Relaxed crystal structures

KSiBO4 (P312), relaxed in r2SCAN:
{"group": "P312", "cell": {"a": 4.826, "c": 8.1}, "sites": [["K", "1a", 0, 0, 0], ["K", "1b", 0, 0, 0.5], ["B", "2h", "1/3", "2/3", 0.1759], ["Si", "2i", "2/3", "1/3", 0.2963], ["O", "1c", "1/3", "2/3", 0], ["O", "1f", "2/3", "1/3", 0.5], ["O", "6l", 0.3923, 0.4115, 0.241]]}

KSiBO4 (P-6), relaxed in r2SCAN:
{"group": "P-6", "cell": {"a": 4.825, "c": 8.096}, "sites": [["K", "1a", 0, 0, 0], ["K", "1b", 0, 0, 0.5], ["B", "2h", "1/3", "2/3", 0.1759], ["Si", "2i", "2/3", "1/3", 0.2962], ["O", "1c", "1/3", "2/3", 0], ["O", "1f", "2/3", "1/3", 0.5], ["O", "6l", 0.3919, 0.4111, 0.241]]}
